Relaxed crystal structures

Sr10Fe5WMo4O30 (P-1), relaxed in r2SCAN+U:
{"group": "P-1", "cell": {"a": 5.561, "b": 8.017, "c": 14.7, "alpha": 105.52, "beta": 100.8, "gamma": 89.97}, "sites": [["Sr", "2i", 0.0935, 0.3472, 0.202], ["Sr", "2i", 0.0969, 0.8553, 0.2028], ["Sr", "2i", 0.3011, 0.5508, 0.5999], ["Sr", "2i", 0.3051, 0.0498, 0.6007], ["Sr", "2i", 0.4983, 0.7541, 0.9996], ["Fe", "1a", 0, 0, 0], ["Fe", "2i", 0.2067, 0.2016, 0.402], ["Fe", "2i", 0.4002, 0.3991, 0.7984], ["W", "1c", 0, 0.5, 0], ["Mo", "2i", 0.1956, 0.6999, 0.3996], ["Mo", "2i", 0.4042, 0.9003, 0.8002], ["O", "2i", 0.0483, 0.7658, 0.5099], ["O", "2i", 0.0125, 0.7339, 0.9946], ["O", "2i", 0.0915, 0.8595, 0.7137], ["O", "2i", 0.1334, 0.3404, 0.6857], ["O", "2i", 0.1801, 0.4533, 0.4032], ["O", "2i", 0.1503, 0.4317, 0.8889], ["O", "2i", 0.243, 0.9679, 0.912], ["O", "2i", 0.2037, 0.9467, 0.3968], ["O", "2i", 0.3206, 0.5386, 0.0822], ["O", "2i", 0.2849, 0.0631, 0.1197], ["O", "2i", 0.3905, 0.6519, 0.8048], ["O", "2i", 0.3429, 0.6331, 0.2881], ["O", "2i", 0.4344, 0.1683, 0.3142], ["O", "2i", 0.4181, 0.1488, 0.7966], ["O", "2i", 0.4723, 0.2611, 0.5175]]}

Sr8Fe7WO24 (Pm-3m), relaxed in r2SCAN+U:
{"group": "Pm-3m", "cell": {"a": 7.774}, "sites": [["W", "1a", 0, 0, 0], ["Fe", "3d", 0.5, 0, 0], ["Fe", "3c", 0, 0.5, 0.5], ["Fe", "1b", 0.5, 0.5, 0.5], ["Sr", "8g", 0.2574, 0.2574, 0.2574], ["O", "6e", 0.2442, 0, 0], ["O", "12h", 0.2524, 0.5, 0], ["O", "6f", 0.2546, 0.5, 0.5]]}

Sr12Fe7WO28 (P4mm), relaxed in r2SCAN+U:
{"group": "P4mm", "cell": {"a": 5.48, "c": 20.414}, "sites": [["W", "1a", 0, 0, 0.0967], ["Fe", "1b", 0.5, 0.5, 0.0983], ["Fe", "1a", 0, 0, 0.8937], ["Fe", "1b", 0.5, 0.5, 0.8997], ["Sr", "2c", 0.5, 0, 0.9899], ["Sr", "2c", 0.5, 0, 0.1907], ["Sr", "2c", 0.5, 0, 0.8122], ["O", "1a", 0, 0, 0.0056], ["O", "1b", 0.5, 0.5, 0.9996], ["O", "1a", 0, 0, 0.1947], ["O", "1b", 0.5, 0.5, 0.1964], ["O", "1a", 0, 0, 0.799], ["O", "1b", 0.5, 0.5, 0.805], ["O", "4d", 0.2443, 0.2443, 0.0992], ["O", "4d", 0.2456, 0.2456, 0.9029], ["Fe", "2c", 0.5, 0, 0.4052], ["Fe", "2c", 0.5, 0, 0.596], ["Sr", "1a", 0, 0, 0.5008], ["Sr", "1b", 0.5, 0.5, 0.5007], ["Sr", "1a", 0, 0, 0.322], ["Sr", "1b", 0.5, 0.5, 0.3206], ["Sr", "1a", 0, 0, 0.6795], ["Sr", "1b", 0.5, 0.5, 0.6806], ["O", "2c", 0.5, 0, 0.5008], ["O", "2c", 0.5, 0, 0.3084], ["O", "2c", 0.5, 0, 0.6907], ["O", "4d", 0.2497, 0.2497, 0.406], ["O", "4d", 0.2505, 0.2505, 0.5944]]}

Sr6MgFe2WO14 (P4/n), relaxed in r2SCAN+U:
{"group": "P4/n", "origin": 1, "cell": {"a": 5.489, "c": 20.527}, "sites": [["W", "2c", 0, 0.5, 0.0969], ["Mg", "2c", 0, 0.5, 0.8967], ["Fe", "4f", 0, 0, 0.4054], ["Sr", "2a", 0, 0, 0], ["Sr", "4f", 0, 0, 0.1916], ["Sr", "2c", 0, 0.5, 0.5003], ["Sr", "2c", 0, 0.5, 0.3221], ["Sr", "2c", 0, 0.5, 0.6794], ["O", "2c", 0, 0.5, 0.0037], ["O", "2c", 0, 0.5, 0.1943], ["O", "2c", 0, 0.5, 0.797], ["O", "8g", 0.2748, 0.7096, 0.0974], ["O", "2b", 0, 0, 0.5], ["O", "4f", 0, 0, 0.3114], ["O", "8g", 0.249, 0.2511, 0.4068]]}

Sr6MgFe2WO14 (P4/n), relaxed in r2SCAN:
{"group": "P4/n", "origin": 1, "cell": {"a": 5.477, "c": 20.498}, "sites": [["W", "2c", 0, 0.5, 0.0972], ["Mg", "2c", 0, 0.5, 0.8963], ["Fe", "4f", 0, 0, 0.406], ["Sr", "2a", 0, 0, 0], ["Sr", "4f", 0, 0, 0.1922], ["Sr", "2c", 0, 0.5, 0.5003], ["Sr", "2c", 0, 0.5, 0.3231], ["Sr", "2c", 0, 0.5, 0.6784], ["O", "2c", 0, 0.5, 0.0038], ["O", "2c", 0, 0.5, 0.1949], ["O", "2c", 0, 0.5, 0.7964], ["O", "8g", 0.2756, 0.7093, 0.0977], ["O", "2b", 0, 0, 0.5], ["O", "4f", 0, 0, 0.3127], ["O", "8g", 0.2491, 0.251, 0.4074]]}

Sr6MgCo2WO14 (P4/n), relaxed in r2SCAN+U:
{"group": "P4/n", "origin": 1, "cell": {"a": 5.518, "c": 20.256}, "sites": [["W", "2c", 0, 0.5, 0.0978], ["Mg", "2c", 0, 0.5, 0.8959], ["Co", "4f", 0, 0, 0.4063], ["Sr", "2a", 0, 0, 0], ["Sr", "4f", 0, 0, 0.1928], ["Sr", "2c", 0, 0.5, 0.5004], ["Sr", "2c", 0, 0.5, 0.3267], ["Sr", "2c", 0, 0.5, 0.6749], ["O", "2c", 0, 0.5, 0.0034], ["O", "2c", 0, 0.5, 0.1961], ["O", "2c", 0, 0.5, 0.7951], ["O", "8g", 0.2715, 0.712, 0.0982], ["O", "2b", 0, 0, 0.5], ["O", "4f", 0, 0, 0.3143], ["O", "8g", 0.2486, 0.2514, 0.4085]]}

Sr6MgFe2WO14 (C2), relaxed in r2SCAN+U:
{"group": "C2", "cell": {"a": 5.496, "b": 20.524, "c": 5.493, "beta": 90.03}, "sites": [["W", "2a", 0, 0.0958, 0], ["Mg", "2b", 0, 0.6006, 0.5], ["Fe", "2a", 0, 0.9002, 0], ["Fe", "2b", 0, 0.4051, 0.5], ["Sr", "2a", 0, 0.4961, 0], ["Sr", "2b", 0, 0.9958, 0.5], ["Sr", "2a", 0, 0.688, 0], ["Sr", "2b", 0, 0.1892, 0.5], ["Sr", "2a", 0, 0.3195, 0], ["Sr", "2b", 0, 0.8179, 0.5], ["O", "2a", 0, 0.0019, 0], ["O", "2b", 0, 0.494, 0.5], ["O", "2a", 0, 0.1929, 0], ["O", "2b", 0, 0.701, 0.5], ["O", "2a", 0, 0.8071, 0], ["O", "2b", 0, 0.3116, 0.5], ["O", "4c", 0.2698, 0.096, 0.2142], ["O", "4c", 0.7864, 0.0964, 0.2702], ["O", "4c", 0.2525, 0.905, 0.253], ["O", "4c", 0.7449, 0.905, 0.2505]]}

Sr6CuFe2WO14 (C2), relaxed in r2SCAN+U:
{"group": "C2", "cell": {"a": 5.454, "b": 20.781, "c": 5.451, "beta": 90.03}, "sites": [["W", "2a", 0, 0.0963, 0], ["Cu", "2b", 0, 0.5981, 0.5], ["Fe", "2a", 0, 0.8981, 0], ["Fe", "2b", 0, 0.4043, 0.5], ["Sr", "2a", 0, 0.4942, 0], ["Sr", "2b", 0, 0.994, 0.5], ["Sr", "2a", 0, 0.6881, 0], ["Sr", "2b", 0, 0.1898, 0.5], ["Sr", "2a", 0, 0.3186, 0], ["Sr", "2b", 0, 0.817, 0.5], ["O", "2a", 0, 0.0058, 0], ["O", "2b", 0, 0.4984, 0.5], ["O", "2a", 0, 0.1924, 0], ["O", "2b", 0, 0.6977, 0.5], ["O", "2a", 0, 0.8039, 0], ["O", "2b", 0, 0.3078, 0.5], ["O", "4c", 0.2733, 0.0974, 0.2165], ["O", "4c", 0.7839, 0.0979, 0.2735], ["O", "4c", 0.2442, 0.9049, 0.2464], ["O", "4c", 0.7528, 0.9049, 0.2434]]}

Sr6ZnFe2WO14 (C2), relaxed in r2SCAN+U:
{"group": "C2", "cell": {"a": 5.491, "b": 20.635, "c": 5.488, "beta": 90.04}, "sites": [["W", "2a", 0, 0.0949, 0], ["Zn", "2b", 0, 0.6029, 0.5], ["Fe", "2a", 0, 0.8994, 0], ["Fe", "2b", 0, 0.4043, 0.5], ["Sr", "2a", 0, 0.4951, 0], ["Sr", "2b", 0, 0.995, 0.5], ["Sr", "2a", 0, 0.6881, 0], ["Sr", "2b", 0, 0.1894, 0.5], ["Sr", "2a", 0, 0.319, 0], ["Sr", "2b", 0, 0.818, 0.5], ["O", "2a", 0, 0.0016, 0], ["O", "2b", 0, 0.4926, 0.5], ["O", "2a", 0, 0.1918, 0], ["O", "2b", 0, 0.7014, 0.5], ["O", "2a", 0, 0.8065, 0], ["O", "2b", 0, 0.3104, 0.5], ["O", "4c", 0.2791, 0.095, 0.2024], ["O", "4c", 0.7982, 0.0956, 0.2794], ["O", "4c", 0.2516, 0.9042, 0.2532], ["O", "4c", 0.7448, 0.9042, 0.2498]]}

K3NaFeWO8 (P3m1), relaxed in r2SCAN+U:
{"group": "P3m1", "cell": {"a": 5.913, "c": 7.566}, "sites": [["Na", "1a", 0, 0, 0], ["K", "1a", 0, 0, 0.4939], ["K", "1b", "1/3", "2/3", 0.8514], ["K", "1c", "2/3", "1/3", 0.1576], ["Fe", "1b", "1/3", "2/3", 0.2801], ["W", "1c", "2/3", "1/3", 0.7157], ["O", "1b", "1/3", "2/3", 0.4949], ["O", "1c", "2/3", "1/3", 0.483], ["O", "3d", 0.1836, 0.8164, 0.1993], ["O", "3d", 0.8285, 0.1715, 0.8022]]}

Sr6MgFe2WO14 (P4), relaxed in r2SCAN+U:
{"group": "P4", "cell": {"a": 5.505, "c": 20.432}, "sites": [["W", "1a", 0, 0, 0.0008], ["Mg", "1b", 0.5, 0.5, -0.0013], ["Mg", "1a", 0, 0, 0.2012], ["W", "1b", 0.5, 0.5, 0.1955], ["Fe", "1a", 0, 0, 0.804], ["Fe", "1b", 0.5, 0.5, 0.8078], ["Fe", "2c", 0, 0.5, 0.5054], ["Sr", "2c", 0, 0.5, 0.0976], ["Sr", "2c", 0, 0.5, 0.29], ["Sr", "2c", 0, 0.5, 0.8995], ["Sr", "2c", 0, 0.5, 0.7218], ["Sr", "1a", 0, 0, 0.4187], ["Sr", "1b", 0.5, 0.5, 0.4201], ["Sr", "1a", 0, 0, 0.5904], ["Sr", "1b", 0.5, 0.5, 0.5916], ["O", "1a", 0, 0, 0.0944], ["O", "1a", 0, 0, 0.3014], ["O", "1a", 0, 0, 0.9052], ["O", "1a", 0, 0, 0.7104], ["O", "1b", 0.5, 0.5, 0.1018], ["O", "1b", 0.5, 0.5, 0.2933], ["O", "1b", 0.5, 0.5, 0.8971], ["O", "1b", 0.5, 0.5, 0.7144], ["O", "2c", 0, 0.5, 0.4108], ["O", "2c", 0, 0.5, 0.6002], ["O", "4d", 0.2807, 0.2029, 0.0003], ["O", "4d", 0.2275, 0.289, 0.196], ["O", "4d", 0.2509, 0.2542, 0.8077], ["O", "4d", 0.2407, 0.262, 0.5055]]}

Sr6MgFe2WO14 (C2), relaxed in r2SCAN+U:
{"group": "C2", "cell": {"a": 5.509, "b": 61.221, "c": 5.509, "beta": 90}, "sites": [["W", "2a", 0, 0.0001, 0], ["Mg", "2b", 0, 0.4998, 0.5], ["Mg", "2a", 0, 0.0655, 0], ["W", "2b", 0, 0.5657, 0.5], ["W", "2a", 0, 0.131, 0], ["Mg", "2b", 0, 0.6328, 0.5], ["Fe", "2a", 0, 0.9346, 0], ["Fe", "2b", 0, 0.4359, 0.5], ["Fe", "2a", 0, 0.7343, 0], ["Fe", "2b", 0, 0.2343, 0.5], ["Fe", "2a", 0, 0.335, 0], ["Fe", "2b", 0, 0.835, 0.5], ["Sr", "2b", 0, 0.9072, 0.5], ["Sr", "2a", 0, 0.4072, 0], ["Sr", "2b", 0, 0.9665, 0.5], ["Sr", "2a", 0, 0.4665, 0], ["Sr", "2b", 0, 0.0327, 0.5], ["Sr", "2a", 0, 0.5327, 0], ["Sr", "2b", 0, 0.0983, 0.5], ["Sr", "2a", 0, 0.5983, 0], ["Sr", "2b", 0, 0.1625, 0.5], ["Sr", "2a", 0, 0.6625, 0], ["Sr", "2a", 0, 0.2059, 0], ["Sr", "2b", 0, 0.7054, 0.5], ["Sr", "2a", 0, 0.263, 0], ["Sr", "2b", 0, 0.7629, 0.5], ["Sr", "2b", 0, 0.3063, 0.5], ["Sr", "2a", 0, 0.8063, 0], ["Sr", "2b", 0, 0.3637, 0.5], ["Sr", "2a", 0, 0.8634, 0], ["O", "2a", 0, 0.9034, 0], ["O", "2a", 0, 0.9683, 0], ["O", "2a", 0, 0.0315, 0], ["O", "2a", 0, 0.0997, 0], ["O", "2a", 0, 0.1636, 0], ["O", "2b", 0, 0.4047, 0.5], ["O", "2b", 0, 0.4657, 0.5], ["O", "2b", 0, 0.5342, 0.5], ["O", "2b", 0, 0.5972, 0.5], ["O", "2b", 0, 0.6662, 0.5], ["O", "2b", 0, 0.2028, 0.5], ["O", "2a", 0, 0.7028, 0], ["O", "2b", 0, 0.2659, 0.5], ["O", "2a", 0, 0.7659, 0], ["O", "2a", 0, 0.3035, 0], ["O", "2b", 0, 0.8035, 0.5], ["O", "2a", 0, 0.3666, 0], ["O", "2b", 0, 0.8666, 0.5], ["O", "4c", 0.28, 0, 0.2032], ["O", "4c", 0.7968, 0, 0.28], ["O", "4c", 0.2182, 0.0657, 0.2977], ["O", "4c", 0.7023, 0.0657, 0.2182], ["O", "4c", 0.2722, 0.1311, 0.211], ["O", "4c", 0.789, 0.1311, 0.2722], ["O", "4c", 0.2506, 0.9358, 0.254], ["O", "4c", 0.7461, 0.9358, 0.2505], ["O", "4c", 0.2382, 0.2344, 0.2598], ["O", "4c", 0.7402, 0.2344, 0.2382], ["O", "4c", 0.239, 0.335, 0.2396], ["O", "4c", 0.7397, 0.335, 0.2611]]}

Sr8MgFe4WO20 (P4/n), relaxed in r2SCAN+U:
{"group": "P4/n", "origin": 1, "cell": {"a": 5.486, "c": 28.121}, "sites": [["W", "2c", 0, 0.5, 0.0712], ["Mg", "2c", 0, 0.5, 0.9277], ["Fe", "2c", 0, 0.5, 0.2143], ["Fe", "2c", 0, 0.5, 0.7884], ["Fe", "4f", 0, 0, 0.431], ["Sr", "2a", 0, 0, 0], ["Sr", "4f", 0, 0, 0.1447], ["Sr", "4f", 0, 0, 0.2741], ["Sr", "2c", 0, 0.5, 0.5001], ["Sr", "2c", 0, 0.5, 0.3702], ["Sr", "2c", 0, 0.5, 0.6304], ["O", "2c", 0, 0.5, 0.003], ["O", "2c", 0, 0.5, 0.1407], ["O", "2c", 0, 0.5, 0.2825], ["O", "2c", 0, 0.5, 0.8534], ["O", "2c", 0, 0.5, 0.7203], ["O", "8g", 0.2821, 0.702, 0.0715], ["O", "8g", 0.2504, 0.754, 0.2117], ["O", "2b", 0, 0, 0.5], ["O", "4f", 0, 0, 0.3624], ["O", "8g", 0.2505, 0.2497, 0.4319]]}

Sr9Fe5WO21 (C2/m), relaxed in r2SCAN+U:
{"group": "C2/m", "cell": {"a": 16.538, "b": 5.505, "c": 20.338, "beta": 90.09}, "sites": [["W", "4i", 0.3317, 0, 0.0976], ["Fe", "4i", 0.0035, 0, 0.099], ["Fe", "4i", 0.6629, 0, 0.1044], ["Fe", "4i", 0.1663, 0, 0.4045], ["Fe", "4i", 0.4998, 0, 0.4044], ["Fe", "4i", 0.8332, 0, 0.4048], ["Sr", "2b", 0, 0.5, 0], ["Sr", "4i", 0.1593, 0, 0.0039], ["Sr", "4i", 0.1598, 0, 0.1894], ["Sr", "4i", 0.5041, 0, 0.1881], ["Sr", "4i", 0.834, 0, 0.19], ["Sr", "2c", 0, 0, 0.5], ["Sr", "4i", 0.3334, 0, 0.5001], ["Sr", "4i", -0.0009, 0, 0.3205], ["Sr", "4i", 0.3331, 0, 0.3213], ["Sr", "4i", 0.6667, 0, 0.3212], ["O", "2a", 0, 0, 0], ["O", "4i", 0.3286, 0, 0.0041], ["O", "4i", 0.334, 0, 0.194], ["O", "4i", -0.0019, 0, 0.1968], ["O", "4i", 0.6664, 0, 0.2003], ["O", "8j", 0.0833, 0.2509, 0.0961], ["O", "8j", 0.2514, 0.2452, 0.0993], ["O", "8j", 0.4129, 0.2444, 0.0968], ["O", "2d", 0, 0.5, 0.5], ["O", "4i", 0.1665, 0, 0.4997], ["O", "4i", 0.1666, 0, 0.3092], ["O", "4i", 0.4988, 0, 0.3088], ["O", "4i", 0.8335, 0, 0.3086], ["O", "8j", 0.083, 0.25, 0.4057], ["O", "8j", 0.2502, 0.2498, 0.4059], ["O", "8j", 0.4163, 0.2498, 0.4059]]}

Sr9Fe5WO21 (Cm), relaxed in r2SCAN+U:
{"group": "Cm", "cell": {"a": 16.563, "b": 5.514, "c": 20.29, "beta": 89.94}, "sites": [["W", "2a", -0.0017, 0, 0], ["Fe", "2a", 0.3292, 0, 0.9952], ["Fe", "2a", 0.6704, 0, -0.0005], ["Fe", "2a", 0.0039, 0, 0.1998], ["W", "2a", 0.3343, 0, 0.1946], ["Fe", "2a", 0.6633, 0, 0.1966], ["Fe", "2a", -0.0004, 0, 0.8026], ["Fe", "2a", 0.3336, 0, 0.806], ["Fe", "2a", 0.6656, 0, 0.8063], ["Fe", "2a", 0.1669, 0, 0.5027], ["Fe", "2a", 0.5002, 0, 0.5026], ["Fe", "2a", 0.8333, 0, 0.503], ["Sr", "2a", 0.1659, 0, 0.0954], ["Sr", "2a", 0.5073, 0, 0.0988], ["Sr", "2a", 0.8268, 0, 0.0917], ["Sr", "2a", 0.162, 0, 0.2846], ["Sr", "2a", 0.5066, 0, 0.2854], ["Sr", "2a", 0.8329, 0, 0.2865], ["Sr", "2a", 0.1693, 0, 0.9013], ["Sr", "2a", 0.5001, 0, 0.8986], ["Sr", "2a", 0.8286, 0, 0.9002], ["Sr", "2a", 0.1661, 0, 0.7215], ["Sr", "2a", 0.5008, 0, 0.7204], ["Sr", "2a", 0.8323, 0, 0.7213], ["Sr", "2a", -0.0002, 0, 0.417], ["Sr", "2a", 0.3335, 0, 0.4171], ["Sr", "2a", 0.6674, 0, 0.4165], ["Sr", "2a", 0.0002, 0, 0.5883], ["Sr", "2a", 0.3332, 0, 0.5893], ["Sr", "2a", 0.6666, 0, 0.5892], ["O", "2a", -0.0026, 0, 0.0946], ["O", "2a", -0.0024, 0, 0.9064], ["O", "2a", -0.0008, 0, 0.2971], ["O", "2a", 0.0018, 0, 0.7076], ["O", "2a", 0.3343, 0, 0.101], ["O", "2a", 0.3334, 0, 0.2917], ["O", "2a", 0.3367, 0, 0.8989], ["O", "2a", 0.3324, 0, 0.7118], ["O", "2a", 0.6679, 0, 0.0959], ["O", "2a", 0.6682, 0, 0.2954], ["O", "2a", 0.665, 0, 0.9028], ["O", "2a", 0.6658, 0, 0.7113], ["O", "2a", 0.1676, 0, 0.4072], ["O", "2a", 0.4998, 0, 0.4074], ["O", "2a", 0.8333, 0, 0.407], ["O", "2a", 0.1674, 0, 0.5977], ["O", "2a", 0.4998, 0, 0.5974], ["O", "2a", 0.8329, 0, 0.5981], ["O", "4b", 0.0798, 0.2447, 0.0007], ["O", "4b", 0.2498, 0.2493, -0.0005], ["O", "4b", 0.4178, 0.2542, 0.0012], ["O", "4b", 0.0834, 0.2497, 0.1937], ["O", "4b", 0.2534, 0.2444, 0.1953], ["O", "4b", 0.4147, 0.2444, 0.1958], ["O", "4b", 0.0826, 0.2491, 0.8088], ["O", "4b", 0.2495, 0.2504, 0.8081], ["O", "4b", 0.4169, 0.2515, 0.806], ["O", "4b", 0.0837, 0.2503, 0.5027], ["O", "4b", 0.2504, 0.2496, 0.5027], ["O", "4b", 0.4163, 0.2493, 0.5027]]}

Sr9Fe5WO21 (Cm), relaxed in r2SCAN+U:
{"group": "Cm", "cell": {"a": 16.554, "b": 5.512, "c": 10.524, "beta": 105.2}, "sites": [["W", "2a", 0.0319, 0, 0.1911], ["Fe", "2a", 0.3626, 0, 0.197], ["Fe", "2a", 0.7026, 0, 0.1957], ["Fe", "2a", 0.9661, 0, 0.7961], ["Fe", "2a", 0.3022, 0, 0.806], ["Fe", "2a", 0.6336, 0, 0.8062], ["Sr", "2a", 0.1712, 0, 0.9942], ["Sr", "2a", 0.4977, 0, 0.9871], ["Sr", "2a", 0.8272, 0, 0.9935], ["Sr", "2a", 0.234, 0, 0.3702], ["Sr", "2a", 0.5625, 0, 0.3742], ["Sr", "2a", 0.8888, 0, 0.3682], ["Sr", "2a", 0.1065, 0, 0.6373], ["Sr", "2a", 0.4397, 0, 0.6332], ["Sr", "2a", 0.7718, 0, 0.6357], ["O", "2a", 0.0002, 0, 0.0051], ["O", "2a", 0.3353, 0, 0.9883], ["O", "2a", 0.6628, 0, 0.9922], ["O", "2a", 0.0658, 0, 0.3853], ["O", "2a", 0.3985, 0, 0.3928], ["O", "2a", 0.7306, 0, 0.3918], ["O", "2a", 0.9362, 0, 0.6068], ["O", "2a", 0.269, 0, 0.6176], ["O", "2a", 0.6026, 0, 0.6164], ["O", "4b", 0.1127, 0.2453, 0.1924], ["O", "4b", 0.2807, 0.2499, 0.187], ["O", "4b", 0.4518, 0.2553, 0.1942], ["O", "4b", 0.0511, 0.2485, 0.8082], ["O", "4b", 0.2179, 0.2501, 0.8086], ["O", "4b", 0.3851, 0.2518, 0.8054]]}
